Relaxed point defects in SnNbO4 (Cm)

Each is one defect in a periodic cell, named by the atoms that it adds and removes. Nearby atoms may have rearranged, and its site needn't be the most stable one. Unless it was free, the lattice is the bulk crystal's, which may come from another functional.

Nb in place of one Sn atom (Nb13O48Sn11, charge +3), loosely relaxed in r2SCAN:
72
Lattice="6.3296 -5.7474 6.2455 6.3296 5.7474 6.2455 -6.8898 -5.7474 6.2954" pbc="T T T"
Nb 1.753 0.019 2.992
O 1.158 -1.906 3.06
Sn -1.044 -1.912 3.17
O 3.615 -0.073 3.675
O 1.648 0.039 5.139
O -1.009 -1.624 5.235
O 1.695 -3.689 5.277
O 3.823 1.914 5.666
O 3.874 -1.872 5.835
O -2.815 -3.838 5.903
Nb 3.452 0 5.955
Sn -0.312 -3.784 6.135
Nb 3.563 -3.823 6.096
Sn 6.064 1.904 6.203
Sn -0.163 0.051 6.329
O -1.857 -1.779 7.527
O 5.167 0.492 7.495
O 5.105 3.338 7.48
O -1.936 -5.827 7.62
O -4.483 -5.697 7.553
O 4.742 -3.759 7.607
O 2.495 -0.051 7.612
O 2.216 -3.912 7.696
O 0.855 -5.791 9.246
O 0.856 -1.909 9.178
Nb 1.473 -7.688 9.343
O 5.896 -5.726 9.26
O -0.756 -3.881 9.307
O 7.523 -3.833 9.274
Nb 8.095 -1.926 9.29
Nb 1.445 -0.008 9.261
Nb -1.372 -5.765 9.378
Nb 1.441 -3.846 9.381
Sn -1.381 -1.923 9.423
O 5.901 -1.926 9.401
Sn 5.298 0.014 9.439
O 7.496 0.015 9.372
O -0.763 -7.644 9.548
Sn 5.193 -3.832 9.531
Nb 8.058 1.926 9.519
O 3.333 -7.691 10.035
O 9.893 -1.822 10.006
O 3.324 -0.024 9.987
O 5.892 1.93 9.955
O 9.9 1.873 10.055
O 3.184 -3.796 10.21
O 1.344 -7.817 11.304
O 1.369 0.11 11.255
O -1.26 -5.613 11.443
O 7.952 -1.999 11.43
O -1.232 -9.549 11.529
O 5.428 -3.898 11.535
O 0.998 -3.826 11.487
O -1.236 -2.07 11.452
O 5.27 -0.226 11.521
O 3.072 -5.722 12.112
Nb 3.213 -0.023 12.133
O 10.17 -0.027 12.129
Nb 3.249 -7.619 12.241
O 3.191 -1.945 12.208
Nb 9.776 -1.918 12.24
Sn -0.49 -0.023 12.415
Sn -0.504 -7.641 12.49
Nb 2.908 -3.836 12.474
Sn 6.121 -2.017 12.535
O 1.869 -7.709 13.851
O 4.237 -3.904 13.877
O 1.522 -3.812 13.904
O 8.777 -1.858 13.889
O 7.158 -3.837 15.305
Sn 4.954 -3.851 15.727
O 5.6 -5.76 15.891

Nb in place of one O atom (Nb13O47Sn12, charge +1), loosely relaxed in r2SCAN:
72
Lattice="6.3296 -5.7474 6.2455 6.3296 5.7474 6.2455 -6.8898 -5.7474 6.2954" pbc="T T T"
O 1.062 -1.89 2.755
Nb 1.824 0.022 3.103
Sn -1.135 -1.904 3.186
O 3.646 0.188 3.804
O 1.573 -3.588 5.11
O 1.737 -0.365 5.145
O -1.025 -2.177 5.226
O -3.384 -3.728 5.789
O 3.914 -1.982 5.829
Nb 3.483 -3.869 5.987
Nb 3.527 -0.037 6.011
O 3.774 1.906 5.963
Sn -0.249 -0.075 6.099
Sn -0.147 -3.754 6.401
Sn 6.131 -5.782 6.57
O 4.872 -4.309 7.538
O 4.818 -0.12 7.52
O 4.679 4.282 7.548
O -1.958 -5.34 7.609
O 2.382 -3.72 7.636
O -1.896 -2.041 7.567
O 2.184 0.03 7.663
O 7.541 -3.843 9.002
O 0.796 -5.724 9.068
O 5.874 1.939 9.238
Nb 1.497 -3.825 9.334
O 0.892 -1.958 9.277
Nb 8.047 -1.937 9.299
O 7.493 0.029 9.288
Nb 1.43 -7.672 9.372
Sn -1.336 -5.727 9.441
Sn 5.272 -3.85 9.447
O 5.903 -1.932 9.36
Nb 1.509 -0.034 9.402
Sn 5.293 0.012 9.428
Nb 8.037 1.943 9.375
Sn -1.407 -1.886 9.472
O -0.785 -7.712 9.572
O 5.916 -5.752 9.837
O -0.732 -3.77 9.866
O 3.255 -7.666 10.037
O 3.338 -3.666 10.039
O 9.846 -2.066 10.005
O 9.899 1.879 10.036
O 3.356 -0.053 10.062
O 7.855 -2.101 11.347
O 1.303 -7.301 11.357
O 1.437 -4.075 11.351
O -1.359 -9.992 11.541
O -1.205 -5.783 11.515
O 5.373 -3.642 11.493
O -1.512 -1.567 11.501
O 5.435 0.117 11.493
O 1.409 -0.354 11.551
O 3.71 -5.749 11.933
O 9.471 -0.011 12.038
Nb 9.728 -1.903 12.223
Nb 3.318 0.175 12.205
Nb 3.156 -7.587 12.312
Sn -0.541 -3.836 12.27
Nb 3.301 -3.83 12.27
O 3.379 -1.885 12.361
Sn -0.516 -7.601 12.51
Sn 6.137 -1.9 12.564
Nb 1.482 -1.529 13.396
O 1.869 -7.398 13.845
O 4.47 -3.944 13.83
O 1.867 -3.66 13.846
O 8.491 -2.085 13.873
O 5.696 -5.789 15.53
Sn 4.965 -3.921 15.743
O 7.228 -3.857 15.737

Nb in place of one O atom (Nb13O47Sn12, charge +3), loosely relaxed in r2SCAN:
72
Lattice="6.3296 -5.7474 6.2455 6.3296 5.7474 6.2455 -6.8898 -5.7474 6.2954" pbc="T T T"
Nb 1.647 0.023 2.767
O 1.664 -1.974 3.039
Sn -1.254 -1.965 3.247
Nb 3.577 -1.561 3.873
O 2.374 0.055 4.639
O 1.603 -3.943 5.121
O 5.174 -0.38 5.125
O -1.211 -2.307 5.231
O -3.429 -3.776 5.646
O 3.44 -1.981 5.893
O 3.918 1.971 5.853
Nb 3.461 -3.977 6.195
Sn 6.317 -1.938 6.285
Nb 3.511 0.156 6.324
Sn -6.735 -5.742 6.374
Sn -0.12 -3.727 6.431
O -1.74 -5.076 7.358
O -4.17 -5.645 7.559
O 4.865 -3.918 7.561
O -1.89 -1.945 7.559
O 4.85 -0.035 7.637
O 2.069 0.237 7.574
O 4.708 3.943 7.567
O 2.332 -4.263 7.681
O 1.161 -1.962 9.137
O 0.571 -5.747 9.183
O 7.375 -3.807 9.171
O 7.51 -0.072 9.243
O 6.022 2.003 9.214
Sn -1.547 -5.491 9.311
Nb 8.113 1.831 9.343
O -1.285 -7.737 9.419
Nb 1.329 -7.596 9.395
Nb 1.449 -3.855 9.38
Nb 8.033 -1.975 9.368
Nb 1.516 -0.055 9.439
Sn 5.258 -3.869 9.497
Sn -1.484 -1.886 9.494
Sn 5.379 0.044 9.506
O 5.871 -1.91 9.62
O 5.915 -5.886 9.674
O -0.708 -3.704 9.856
O 3.137 -7.545 10.032
O 3.374 -0.028 10.016
O 3.307 -3.812 10.073
O 9.855 -2.028 10.087
O 10.023 2.033 10.082
O 1.167 -7.392 11.369
O 1.384 -3.909 11.372
O 7.896 -2.057 11.425
O 1.322 -0.128 11.373
O -1.09 -9.787 11.532
O 5.347 -3.78 11.53
O -1.165 -1.673 11.52
O 5.404 0.257 11.488
O 9.995 -0.042 11.87
O 3.593 -5.784 12.019
Nb 3.337 0.141 12.186
Nb 3.097 -7.664 12.308
Nb 3.237 -3.794 12.282
O 3.483 -1.884 12.294
Sn -0.519 -3.642 12.403
Nb 9.732 -1.88 12.361
Sn 6.095 -1.932 12.526
Sn 5.781 -5.729 12.593
O 4.582 -4.169 13.789
O 1.868 -7.684 13.891
O 1.965 -3.927 13.865
O 8.453 -1.844 13.873
O 5.75 -5.871 15.519
O 7.176 -3.774 15.573
Sn 5.059 -3.991 15.725

Nb in place of one O atom (Nb13O47Sn12, charge +5), loosely relaxed in r2SCAN:
72
Lattice="6.3296 -5.7474 6.2455 6.3296 5.7474 6.2455 -6.8898 -5.7474 6.2954" pbc="T T T"
O 1.315 -1.845 2.427
Sn -1.208 -1.934 3.237
Nb 1.685 -0.025 3.24
O 3.531 0.146 3.748
O 1.603 -3.648 5.079
O 1.61 -0.416 5.104
O -1.056 -2.144 5.274
O 3.864 -1.935 5.895
O 3.851 1.989 5.895
Nb 3.417 -3.823 5.984
Nb 3.444 -0.049 5.999
O -3.408 -3.84 6.054
Sn 6.321 -1.922 6.248
Sn -0.137 -3.83 6.34
Sn -0.442 -0.212 6.41
Sn 5.984 1.724 6.368
Sn 5.965 -5.593 6.532
O 4.86 -4.107 7.55
O 2.2 0.053 7.547
O 4.824 0.123 7.5
O 4.813 4.086 7.545
O -2.074 -5.644 7.598
O 2.269 -3.835 7.56
O -1.84 -1.831 7.589
O 0.958 -1.903 9.068
O 0.835 -5.697 9.215
O 7.556 -3.875 9.252
O 5.98 -1.905 9.275
Nb 1.512 0.033 9.333
O 7.564 0.03 9.277
Nb 8.116 1.906 9.266
Sn -1.376 -5.689 9.44
Nb 1.476 -3.777 9.356
Nb 8.158 -1.923 9.367
Sn 5.325 0.011 9.427
O 5.979 1.97 9.38
Nb 1.375 -7.619 9.487
O -0.694 -3.784 9.517
Sn 5.288 -3.811 9.467
Sn -1.32 -1.88 9.548
O -0.791 -7.647 9.612
O 5.889 -5.793 9.689
O 3.326 -3.887 10.021
O 3.357 0.201 9.998
O 9.905 1.923 10
O 3.223 -7.816 10.117
O 9.957 -1.941 10.124
O 1.429 -0.418 11.348
O 1.297 -7.398 11.435
O 1.402 -3.503 11.375
O 7.875 -1.86 11.447
O -1.267 -9.681 11.53
O -1.323 -5.72 11.491
O 5.298 -3.539 11.481
O 5.327 -0.096 11.483
O -0.814 -1.816 11.553
O 3.579 -5.791 11.986
O 10.19 -0.025 12.018
Nb 3.35 -3.906 12.212
Nb 3.319 0.043 12.158
Nb 3.168 -7.71 12.34
O 3.17 -1.922 12.389
Nb 9.634 -1.894 12.401
Sn 6.112 -1.91 12.66
Nb 1.046 -1.874 12.751
O 4.507 -3.964 13.791
O 1.892 -3.769 13.768
O 1.885 -7.569 13.923
O 8.524 -1.93 13.933
O 5.698 -5.744 15.61
O 7.202 -3.804 15.599
Sn 4.983 -3.853 15.72

Nb in place of one O atom (Nb13O47Sn12, charge +7), loosely relaxed in r2SCAN:
72
Lattice="6.3296 -5.7474 6.2455 6.3296 5.7474 6.2455 -6.8898 -5.7474 6.2954" pbc="T T T"
O 1.472 -1.779 2.287
Sn -1.241 -1.954 3.224
Nb 1.639 -0.072 3.318
O 3.499 0.115 3.793
O 1.636 -3.522 5.04
O -1.039 -2.077 5.244
O 1.53 -0.369 5.153
O -3.145 -3.85 5.84
Nb 3.447 -3.791 5.938
O 3.815 -1.88 5.927
O 3.832 1.993 5.855
Nb 3.408 -0.015 5.991
Sn -0.123 -3.751 6.272
Sn 6.322 -1.846 6.273
Sn -0.477 -0.205 6.475
Sn 6.014 -5.432 6.567
Sn 5.843 1.734 6.554
O 4.809 -3.955 7.544
O 2.225 -3.903 7.515
O 4.782 0.199 7.544
O 4.824 3.796 7.51
O -1.853 -1.801 7.561
O 2.165 0.164 7.572
O -2.275 -5.668 7.673
O 1.011 -1.88 9.12
O 7.561 -3.929 9.248
Nb 8.15 1.88 9.241
O 0.8 -5.683 9.251
Nb 1.489 -3.805 9.26
O 6.016 -1.926 9.287
Nb 1.541 0.026 9.335
O 7.605 -0.001 9.284
O -0.682 -3.76 9.422
Nb 8.175 -1.975 9.367
Sn 5.368 -0.026 9.441
O 6.019 1.962 9.386
Nb 1.363 -7.603 9.492
Sn -1.393 -5.661 9.481
Sn 5.256 -3.807 9.467
Sn -1.34 -1.871 9.505
O -0.8 -7.619 9.594
O 5.849 -5.808 9.584
O 3.281 -3.848 10.037
O 3.378 -0.042 9.987
O 9.924 1.831 9.998
O 3.203 -7.764 10.099
O 9.968 -1.883 10.137
O 1.29 -7.398 11.45
O 1.36 -3.565 11.386
O 7.879 -2.01 11.443
O -1.295 -9.574 11.536
O -1.367 -5.67 11.534
O 5.283 -3.563 11.478
O -0.7 -1.832 11.475
O 5.365 -0.101 11.494
O 1.459 -0.287 11.589
O 3.568 -5.79 11.99
Nb 3.443 0.022 12.146
O 10.252 -0.023 12.097
Nb 3.371 -3.925 12.242
Nb 3.148 -7.713 12.319
Nb 9.624 -1.859 12.408
Nb 0.947 -2.069 12.529
O 3.042 -1.926 12.468
Sn 6.166 -1.987 12.678
O 1.908 -3.858 13.749
O 4.538 -3.953 13.796
O 1.891 -7.75 13.909
O 8.498 -1.762 13.93
O 7.224 -3.798 15.635
O 5.719 -5.743 15.658
Sn 5.013 -3.841 15.73

Nb in place of one O atom (Nb13O47Sn12, charge +2, atomic moments summing to 0.8 μB), loosely relaxed in r2SCAN:
72
Lattice="6.3296 -5.7474 6.2455 6.3296 5.7474 6.2455 -6.8898 -5.7474 6.2954" pbc="T T T"
O 1.13 -1.893 2.755
Nb 1.781 0.043 3.13
Sn -1.135 -1.911 3.192
O 3.615 0.157 3.769
O 1.566 -3.577 5.1
O 1.718 -0.342 5.139
O -1.027 -2.183 5.227
O -3.383 -3.736 5.819
O 3.885 -1.98 5.836
O 3.758 1.913 5.949
Nb 3.483 -3.866 5.998
Nb 3.528 -0.031 6.005
Sn -0.267 -0.082 6.129
Sn -0.151 -3.762 6.398
Sn 6.119 -5.758 6.582
O 4.868 -4.294 7.546
O 4.806 -0.105 7.512
O -1.961 -5.384 7.604
O 2.367 -3.734 7.635
O -1.909 -2.025 7.573
O 4.705 4.286 7.555
O 2.178 0.029 7.655
O 7.523 -3.842 9.034
O 0.79 -5.724 9.072
O 5.885 1.943 9.226
Nb 1.498 -3.83 9.345
O 0.897 -1.962 9.278
O 5.908 -1.92 9.343
Nb 8.055 -1.927 9.307
O 7.5 0.035 9.31
Nb 1.434 -7.669 9.369
Sn -1.337 -5.727 9.44
Nb 1.508 -0.033 9.386
Sn 5.281 0.017 9.423
Nb 8.046 1.924 9.388
Sn 5.266 -3.839 9.455
Sn -1.401 -1.881 9.478
O -0.782 -7.711 9.59
O 5.92 -5.759 9.818
O -0.738 -3.769 9.867
O 3.256 -7.689 10.04
O 3.336 -3.675 10.04
O 9.854 -2.053 10.016
O 9.899 1.889 10.025
O 3.343 -0.027 10.058
O 7.861 -2.078 11.345
O 1.314 -7.29 11.359
O 1.439 -4.086 11.36
O -1.372 -9.987 11.545
O -1.233 -5.778 11.509
O 5.385 -3.652 11.494
O -1.494 -1.55 11.517
O 5.428 0.104 11.485
O 1.401 -0.355 11.563
O 3.734 -5.759 11.912
O 9.479 -0.004 12.04
Nb 9.741 -1.893 12.229
Nb 3.328 0.159 12.201
Nb 3.159 -7.6 12.304
Nb 3.315 -3.859 12.27
Sn -0.543 -3.845 12.267
O 3.369 -1.912 12.307
Sn -0.509 -7.603 12.487
Sn 6.146 -1.902 12.564
Nb 1.505 -1.545 13.352
O 4.478 -3.947 13.829
O 1.849 -7.416 13.855
O 1.884 -3.642 13.856
O 8.508 -2.072 13.873
O 5.704 -5.786 15.534
Sn 4.974 -3.918 15.746
O 7.231 -3.853 15.731

Nb in place of one O atom (Nb13O47Sn12, charge +4, atomic moments summing to 0.9 μB), loosely relaxed in r2SCAN:
72
Lattice="6.3296 -5.7474 6.2455 6.3296 5.7474 6.2455 -6.8898 -5.7474 6.2954" pbc="T T T"
Nb 1.629 0.05 2.761
O 1.772 -1.951 3.055
Sn -1.263 -1.954 3.243
Nb 3.673 -1.599 3.934
O 2.43 0.062 4.582
O 1.61 -3.932 5.12
O 5.152 -0.394 5.11
O -1.214 -2.29 5.227
O -3.425 -3.776 5.644
O 3.917 1.978 5.841
O 3.454 -1.975 5.907
Nb 3.442 -4.001 6.219
Sn 6.335 -1.962 6.291
Nb 3.511 0.179 6.339
Sn -6.741 -5.749 6.367
Sn -0.124 -3.719 6.425
O -1.747 -5.078 7.356
O -4.179 -5.584 7.581
O 4.859 -3.935 7.565
O -1.909 -1.945 7.557
O 4.865 0.018 7.63
O 2.066 0.23 7.566
O 4.703 3.955 7.562
O 2.314 -4.288 7.687
O 1.172 -1.972 9.135
O 0.566 -5.76 9.189
O 7.352 -3.812 9.155
O 6.054 2.034 9.212
Sn -1.532 -5.486 9.293
O -0.57 -0.145 9.261
O 7.508 -0.065 9.254
Nb 8.114 1.817 9.34
Nb 1.335 -7.608 9.392
Nb 1.441 -3.863 9.398
Nb 8.024 -1.972 9.368
Nb 1.519 -0.071 9.441
O -1.29 -7.762 9.457
Sn 5.24 -3.856 9.502
Sn -1.497 -1.893 9.49
Sn 5.378 0.057 9.506
O 5.867 -1.9 9.595
O 5.926 -5.883 9.666
O -0.715 -3.705 9.856
O 3.133 -7.543 10.032
O 3.377 -0.028 10.012
O 3.298 -3.81 10.08
O 9.842 -2.022 10.082
O 10.022 2.043 10.064
O 1.162 -7.405 11.369
O 1.377 -3.909 11.381
O 7.885 -2.068 11.423
O 1.326 -0.134 11.375
O -1.093 -9.794 11.526
O 5.338 -3.771 11.531
O -1.174 -1.667 11.514
O 5.398 0.267 11.485
O 9.99 -0.039 11.859
O 3.583 -5.782 12.021
Nb 3.335 0.14 12.177
Nb 3.088 -7.664 12.304
Nb 3.236 -3.796 12.286
O 3.462 -1.878 12.318
Sn -0.514 -3.62 12.417
Nb 9.724 -1.88 12.358
Sn 6.095 -1.937 12.538
Sn 5.774 -5.743 12.587
O 4.577 -4.17 13.789
O 1.84 -7.69 13.888
O 1.954 -3.947 13.871
O 8.451 -1.85 13.869
O 7.175 -3.782 15.568
Sn 5.07 -4.022 15.717

Nb in place of one O atom (Nb13O47Sn12, charge +6, atomic moments summing to 0.9 μB), loosely relaxed in r2SCAN:
72
Lattice="6.3296 -5.7474 6.2455 6.3296 5.7474 6.2455 -6.8898 -5.7474 6.2954" pbc="T T T"
O 1.446 -1.791 2.407
Sn -1.242 -1.931 3.239
Nb 1.656 -0.058 3.358
O 3.519 0.134 3.792
O 1.617 -3.569 5.063
O 1.561 -0.379 5.18
O -1.072 -2.119 5.268
O -3.291 -3.857 5.943
O 3.853 -1.908 5.91
O 3.872 1.993 5.889
Nb 3.428 -3.813 5.97
Nb 3.444 -0.041 6.035
Sn -0.119 -3.765 6.316
Sn 6.332 -1.918 6.252
Sn 5.95 1.699 6.404
Sn 5.975 -5.553 6.548
Sn -0.518 -0.197 6.512
O 4.845 -4.068 7.547
O 2.257 -3.853 7.541
O 4.851 0.161 7.507
O 4.826 4.039 7.535
O -2.222 -5.655 7.635
O -1.861 -1.8 7.581
O 2.219 0.089 7.576
O 0.972 -1.896 9.078
O 0.816 -5.7 9.204
O 7.557 -3.899 9.282
Nb 1.477 -3.794 9.323
O 5.999 -1.907 9.277
O 7.587 0.026 9.284
Nb 8.139 1.909 9.255
Sn -1.392 -5.685 9.447
Nb 8.162 -1.952 9.368
Nb 1.522 0.02 9.357
Sn 5.373 0.012 9.425
O 6.009 1.994 9.371
Nb 1.362 -7.618 9.47
O -0.699 -3.783 9.47
Sn 5.286 -3.807 9.466
Sn -1.332 -1.883 9.532
O -0.803 -7.641 9.595
O 5.873 -5.799 9.657
O 3.319 -3.882 10.012
O 3.398 0.117 9.973
O 9.912 1.885 9.995
O 3.2 -7.798 10.109
O 9.956 -1.93 10.128
O 1.287 -7.403 11.43
O 1.395 -3.536 11.351
O 1.465 -0.366 11.398
O -1.279 -9.65 11.528
O -1.314 -5.711 11.498
O 5.277 -3.523 11.479
O 7.879 -1.908 11.451
O -0.804 -1.796 11.514
O 5.351 -0.085 11.489
O 3.57 -5.788 11.984
O 10.201 -0.018 12.033
Nb 3.409 0.016 12.116
Nb 3.346 -3.907 12.2
Nb 3.142 -7.721 12.32
O 3.105 -1.912 12.441
Nb 9.647 -1.885 12.396
Nb 0.953 -1.974 12.666
Sn 6.149 -1.953 12.671
O 1.874 -3.787 13.74
O 4.503 -3.983 13.788
O 1.87 -7.658 13.912
O 8.526 -1.901 13.93
O 5.704 -5.749 15.608
O 7.206 -3.812 15.607
Sn 4.993 -3.855 15.72

O in place of one Sn atom (Nb12O49Sn11, charge +2), loosely relaxed in r2SCAN:
72
Lattice="6.3296 -5.7474 6.2455 6.3296 5.7474 6.2455 -6.8898 -5.7474 6.2954" pbc="T T T"
O 1.24 -1.947 2.925
Nb 1.733 -0.023 2.916
Sn -1.144 -1.926 3.286
O 3.56 0.156 3.652
O 1.592 -0.009 4.994
O 1.629 -3.869 5.073
O -0.828 -1.927 5.266
O 5.397 3.905 5.36
O 3.411 -1.94 5.735
Nb 3.458 0.007 5.846
Nb 3.588 -3.853 5.921
O 3.544 1.897 5.947
O -2.81 -3.805 5.956
Sn 6.066 -1.892 6.196
Sn -0.123 -0.045 6.239
Sn -0.201 -3.842 6.263
O -1.553 -6.145 7.421
O 5.015 -3.347 7.433
O 5.018 -0.517 7.407
O -4.316 -5.75 7.528
O 2.351 -3.765 7.637
O 2.309 -0.017 7.564
O -2.031 -1.917 7.699
O 4.432 3.659 7.736
O 7.453 -3.844 9.212
O 0.828 -1.882 9.208
O 7.488 -0.023 9.21
O 5.875 -5.787 9.262
Nb 1.498 -3.783 9.29
Nb 1.479 0.031 9.281
Sn 5.284 -0.002 9.323
O 5.924 1.926 9.343
Nb 8.1 1.895 9.343
Sn -1.356 -5.726 9.369
O 0.875 -5.666 9.381
Sn 5.265 -3.857 9.357
O -0.648 -7.633 9.492
Nb 1.407 -7.617 9.501
Nb 8.001 -1.941 9.514
O -0.749 -3.789 9.581
Sn -1.4 -1.855 9.588
O 5.875 -1.927 9.659
O 3.374 0.223 9.917
O 3.345 -4.015 10.013
O 9.955 1.684 9.985
O 9.793 -1.895 10.23
O 3.184 -7.642 10.28
O 1.458 -0.044 11.274
O -1.369 -9.303 11.444
O -1.438 -5.998 11.408
O 1.46 -3.596 11.367
O 5.428 0.059 11.403
O 5.39 -3.856 11.453
O 7.657 -1.951 11.58
O 1.07 -7.606 11.662
O 3.68 -1.879 11.786
Nb 3.147 0.043 12.099
O 3.455 -5.751 12.226
Nb 3.241 -3.863 12.22
Sn 5.712 -1.867 12.329
O 9.834 0.004 12.356
Nb 3.035 -7.674 12.521
Nb 9.633 -1.909 12.494
O -0.31 -1.556 12.473
Sn -0.265 -3.64 12.639
O 4.681 -3.331 13.697
O 2.029 -3.828 13.846
O 8.196 -1.825 13.949
O 1.718 -7.712 13.999
O 5.591 -5.707 15.632
Sn 5.004 -3.789 15.643
O 7.218 -3.818 15.554

O in place of one Sn atom (Nb12O49Sn11, charge +4), loosely relaxed in r2SCAN:
72
Lattice="6.3296 -5.7474 6.2455 6.3296 5.7474 6.2455 -6.8898 -5.7474 6.2954" pbc="T T T"
O 1.144 -2.002 2.946
Sn -1.092 -2.01 3.235
Nb 1.869 -0.034 3.277
O 3.474 0.445 4.025
O 1.56 -3.929 5.117
O 1.702 -0.619 5.239
O -0.92 -2.291 5.272
O 4.019 -1.933 5.571
O 5.735 0.069 5.76
O -2.865 -3.956 6.013
Nb 3.432 -3.822 6.004
Sn -0.25 -0.198 6.126
Nb 3.433 -0.009 6.127
O 4.096 1.963 6.105
Sn -0.247 -4.033 6.157
Sn 6.179 -5.697 6.498
O -1.319 -5.765 7.391
O 2.125 -3.6 7.508
O 2.09 0.474 7.491
O 4.716 -3.964 7.558
O -1.906 -1.973 7.584
O 4.649 4.181 7.645
O -4.268 -5.961 7.729
O 4.384 -0.684 7.665
O -1.628 -5.7 8.64
O 0.905 -1.756 9.104
O 5.861 1.83 9.066
O 7.505 -0.09 9.156
O 1.211 -5.64 9.261
O 7.443 -3.947 9.32
Nb 1.473 -3.736 9.319
Sn 5.202 -0.068 9.328
Nb 1.472 0.132 9.262
Nb 8.069 1.87 9.25
Nb 1.451 -7.552 9.414
Nb 8.052 -1.974 9.39
Sn 5.233 -3.92 9.468
Sn -1.393 -1.794 9.473
O 5.894 -1.986 9.582
O -0.633 -7.624 9.729
O -0.63 -3.677 9.667
O 5.851 -5.843 9.915
O 3.244 0.142 10.024
O 9.887 1.88 10.005
O 3.26 -3.754 10.112
O 9.858 -1.956 10.146
O 3.248 -7.749 10.199
O 5.615 0.028 11.309
O 1.141 -0.009 11.411
O -1.22 -9.594 11.535
O 5.344 -3.752 11.524
O 1.285 -3.631 11.455
O 7.825 -1.989 11.506
O 1.235 -7.603 11.552
O -1.217 -1.834 11.578
Sn -0.727 -3.808 11.712
Sn -0.777 -7.592 11.756
O 3.656 -1.77 12.004
O 10.099 0.014 12.024
O 3.481 -5.748 12.175
Sn 5.833 -1.872 12.234
Nb 2.82 -0.039 12.247
Nb 3.213 -3.872 12.304
Nb 3.123 -7.784 12.412
Nb 9.723 -1.883 12.4
O 1.931 -3.933 13.827
O 4.534 -3.383 13.757
O 1.821 -7.869 13.929
O 8.41 -1.991 13.877
O 5.559 -5.663 15.577
O 7.167 -3.771 15.558
Sn 4.957 -3.76 15.651

O in place of one Sn atom (Nb12O49Sn11, charge -2), loosely relaxed in r2SCAN:
72
Lattice="6.3296 -5.7474 6.2455 6.3296 5.7474 6.2455 -6.8898 -5.7474 6.2954" pbc="T T T"
O 1.104 -1.923 2.859
Nb 1.742 -0.006 2.997
Sn -1.072 -1.903 3.186
O 3.542 -0.006 3.748
O 1.687 -3.5 5.077
O 1.536 -0.113 5.068
O -0.963 -1.75 5.206
O 5.346 4.79 5.612
O -2.702 -3.822 5.695
O 3.804 -1.827 5.797
O 3.401 1.922 5.755
Nb 3.543 -3.843 5.991
Sn -0.269 -3.761 6.105
Nb 3.395 0.046 6.07
O 3.236 -5.682 6.193
Sn 6.237 -2.039 6.216
Sn -0.17 0.019 6.317
Sn 6.496 1.699 6.461
O -1.817 -2.004 7.522
O 4.761 0.164 7.549
O -4.438 -5.736 7.58
O -1.88 -5.748 7.563
O 4.721 -3.64 7.551
O 2.149 -0.009 7.625
O 4.71 3.355 7.61
O 2.113 -3.684 7.653
O 5.876 -5.732 9.214
O 7.532 -3.824 9.238
O 7.494 0.02 9.205
O 0.877 -5.748 9.274
O -0.67 -3.823 9.318
Nb 8.074 1.929 9.344
Nb 1.453 -7.653 9.38
Nb 1.487 -3.821 9.387
Sn 5.257 -3.826 9.429
Sn -1.332 -1.918 9.428
O 0.898 -1.897 9.404
O 5.952 -1.922 9.383
Nb 8.122 -1.913 9.362
Sn 5.268 -0.017 9.443
Sn -1.382 -5.709 9.479
Nb 1.44 0.025 9.506
O -0.752 -7.634 9.593
O 5.885 1.908 9.784
O 3.342 -0.08 10.015
O 9.894 1.597 10.037
O 3.304 -7.521 10.052
O 3.317 -3.892 10.08
O 9.974 -1.841 10.053
O 1.356 -7.814 11.411
O 7.962 -1.871 11.354
O 1.405 0.214 11.394
O -1.368 -9.543 11.517
O -1.275 -5.531 11.5
O 1.334 -3.921 11.479
O 5.405 -3.827 11.46
O -1.12 -2.309 11.48
O 5.377 -0.161 11.476
O 3.323 -1.904 12.027
O 3.371 -5.744 12.181
Nb 3.247 0.017 12.25
Nb 3.218 -7.657 12.272
Nb 3.248 -3.799 12.337
Nb 9.941 -1.896 12.322
Sn 6.182 -1.913 12.547
O 4.559 -3.747 13.821
O 1.96 -7.679 13.901
O 2.068 -3.691 13.949
O 8.543 -1.924 13.906
O 7.158 -3.814 15.47
O 5.617 -5.771 15.633
Sn 4.964 -3.86 15.754

O in place of one Sn atom (Nb12O49Sn11, charge -4), loosely relaxed in r2SCAN:
72
Lattice="6.3296 -5.7474 6.2455 6.3296 5.7474 6.2455 -6.8898 -5.7474 6.2954" pbc="T T T"
O 1.011 -1.878 2.839
Nb 1.619 0.139 2.804
Sn -1.097 -1.91 3.251
O 3.537 0.066 3.638
O 1.578 -3.617 5.018
O 1.618 -0.143 4.96
O -0.962 -1.985 5.304
O 3.7 -1.863 5.578
O -2.738 -3.906 5.823
Nb 3.47 0 5.847
Nb 3.427 -3.813 5.925
O 3.364 1.981 5.937
Sn -0.179 0.018 6.002
Sn -0.307 -3.903 6.164
Sn 6.37 -2.382 6.34
O 4.726 -0.021 7.441
O -1.799 -5.974 7.45
O -4.35 -5.945 7.512
O 4.4 -3.317 7.548
O 2.118 -0.109 7.532
O 1.943 -3.845 7.561
O -1.855 -2.061 7.616
O 4.882 3.938 7.566
O 6.706 -4.514 8.005
O 7.447 0.092 9.141
O -0.679 -3.9 9.216
O 6.119 -2.011 9.245
Nb 7.992 1.978 9.233
O 0.85 -5.854 9.279
Sn 5.209 -3.854 9.285
Sn 5.3 -0.105 9.311
Nb 1.457 -0.034 9.331
Nb 1.454 -7.745 9.378
Sn -1.426 -5.798 9.391
Nb 1.441 -3.923 9.351
O 0.9 -1.97 9.402
Sn -1.308 -1.975 9.52
Nb 8.228 -1.868 9.461
O -0.767 -7.716 9.619
O 5.778 1.875 9.611
O 8.268 -3.689 9.688
O 5.718 -5.725 9.934
O 3.348 -0.098 9.916
O 3.277 -4.036 9.986
O 9.836 1.741 9.954
O 3.302 -7.64 10.118
O 10.048 -1.461 10.13
O 1.416 0.23 11.281
O 1.372 -8.01 11.403
O -1.388 -5.463 11.409
O 1.283 -4.031 11.413
O 5.29 -3.542 11.364
O 5.31 -0.315 11.356
O -1.435 -9.67 11.512
O -1.318 -2.337 11.51
O 7.993 -1.632 11.451
O 3.092 -1.991 11.894
O 3.403 -5.802 12.144
Nb 3.201 -0.083 12.13
Nb 3.221 -7.726 12.346
Nb 3.247 -3.851 12.277
Nb 9.975 -1.882 12.319
O 9.836 0.083 12.388
Sn -0.468 -3.961 12.609
Sn 6.17 -1.905 12.578
O 4.512 -3.743 13.775
O 1.924 -7.62 13.897
O 2.015 -3.716 13.859
O 8.662 -1.986 13.975
O 7.132 -3.872 15.37
O 5.624 -5.81 15.595
Sn 4.929 -3.911 15.721
